Relaxed point defects in HfSi2 (Cmcm)

Each is one defect in a periodic cell, named by the atoms that it adds and removes. Nearby atoms may have rearranged, and its site needn't be the most stable one. Unless it was free, the lattice is the bulk crystal's, which may come from another functional.

One interstitial H atom (HHf24Si48), relaxed in PBEsol with the lattice free:
73
Lattice="-10.9557 -0.0033 0 -5.4757 7.183 -7.2766 5.4757 -7.183 -7.2766" pbc="T T T"
Si -9.136 -0.85 -13.673
Si -5.481 -0.822 -13.662
Si -1.828 -0.805 -13.66
Hf -7.309 -1.534 -11.839
Hf -3.655 -1.523 -11.839
Hf -0.016 -1.544 -11.839
Si -9.187 0.663 -11.839
Si -5.472 0.75 -11.839
Si -1.827 0.775 -11.839
H -7.97 2.067 -11.839
Si -7.308 -3.616 -10.02
Si -3.653 -3.61 -10.018
Si -0.008 -3.617 -10.014
Si -9.136 -0.85 -10.006
Si -5.481 -0.822 -10.017
Si -1.828 -0.805 -10.019
Hf -10.954 1.493 -10.023
Hf -7.32 1.496 -10.034
Hf -3.652 1.494 -10.024
Si -12.782 3.575 -10.022
Si -9.145 3.592 -10.008
Si -5.478 3.575 -10.026
Si -5.482 -3.604 -8.203
Si -1.83 -3.604 -8.201
Si 1.824 -3.605 -8.201
Hf -7.302 -1.525 -8.2
Hf -3.654 -1.517 -8.201
Hf -0.009 -1.526 -8.193
Si -9.135 0.772 -8.207
Si -5.479 0.774 -8.208
Si -1.827 0.783 -8.205
Si -10.958 3.579 -8.199
Si -7.305 3.579 -8.201
Si -3.652 3.578 -8.201
Hf -12.778 5.658 -8.202
Hf -9.13 5.666 -8.202
Hf -5.485 5.657 -8.209
Hf -5.479 -5.69 -6.379
Hf -1.844 -5.687 -6.368
Hf 1.824 -5.689 -6.379
Si -7.307 -3.608 -6.38
Si -3.669 -3.591 -6.395
Si -0.002 -3.608 -6.376
Si -9.126 -0.801 -6.384
Si -5.48 -0.801 -6.382
Si -1.828 -0.789 -6.379
Hf -10.955 1.49 -6.384
Hf -7.308 1.489 -6.39
Hf -3.655 1.49 -6.386
Si -12.784 3.567 -6.382
Si -9.129 3.573 -6.384
Si -5.484 3.566 -6.389
Si -5.481 -3.602 -4.563
Si 1.828 -3.598 -4.563
Si -1.799 -3.487 -4.563
Hf -7.303 -1.518 -4.563
Hf -3.661 -1.51 -4.563
Hf 0.013 -1.494 -4.563
Si -9.128 0.783 -4.563
Si -5.483 0.784 -4.563
Si -1.828 0.795 -4.563
Si -10.954 3.576 -4.563
Si -7.306 3.571 -4.563
Si -3.655 3.572 -4.563
Si -9.126 -0.801 -2.742
Si -5.48 -0.801 -2.743
Si -1.828 -0.789 -2.746
Hf -10.955 1.49 -2.741
Hf -7.308 1.489 -2.736
Hf -3.655 1.49 -2.739
Si -9.135 0.772 -0.919
Si -5.479 0.774 -0.917
Si -1.827 0.783 -0.921
